Trigonal Pt3AuSn8 from first principles

This crystal was built from Pt3AuSb8 (R-3; itself a constructed crystal) by replacing Sb by Sn.

How was it computed?
The geometry is from r2SCAN (VASP, 450 eV cutoff) under symmetry constraints. Values from PBEsol (VASP) and the machine-learned potential PET-MAD-S 1.6 follow a separate relaxation.

Computing times, on virtual CPUs of a shared AMD EPYC server
Method | k-points | One run
r2SCAN (VASP) | 5×5×5 | 2.8 min on 6 CPUs
PBEsol (VASP) | 5×5×5 | 4.2 min on 2 CPUs
PET-MAD-S 1.6 | n/a | under 1 s on 1 CPU
One run is the wall time to compute the 12-atom cell from scratch, at fixed geometry with those k-points, plus any analysis of its bands, orbitals and charges, which differs between methods.

The density of states is a broadened average over interpolated bands, and can be 20% or more from the value at the Fermi level itself.

Where are the atoms?
{"space_group": "R-3 (No. 148, hexagonal axes)", "abc_angstrom": [9.337, 9.337, 11.406], "angles": [90, 90, 120], "sites": [["Sn", "6c", 0, 0, 0.1305], ["Sn", "18f", 0.3273, 0.4043, 0.0396], ["Pt", "9d", 0, 0.5, 0.5], ["Au", "3b", 0, 0, 0.5]]}

What does the calculation predict?
Method | Formation energy (eV/atom) | Volume per atom (Å³) | Bulk modulus (GPa) | Density of states within 0.4 eV of E_F (states/eV per atom)
r2SCAN | −0.290 | 23.92 | n/a | 0.47
PBEsol | −0.336 | 23.41 | n/a | 0.49
PET-MAD-S 1.6 | −0.294 | 23.75 | 89 | n/a

It has no band gap in r2SCAN.

What is known of its stability?
At 0 K, PET-MAD-S 1.6 finds no imaginary vibration at the zone centre.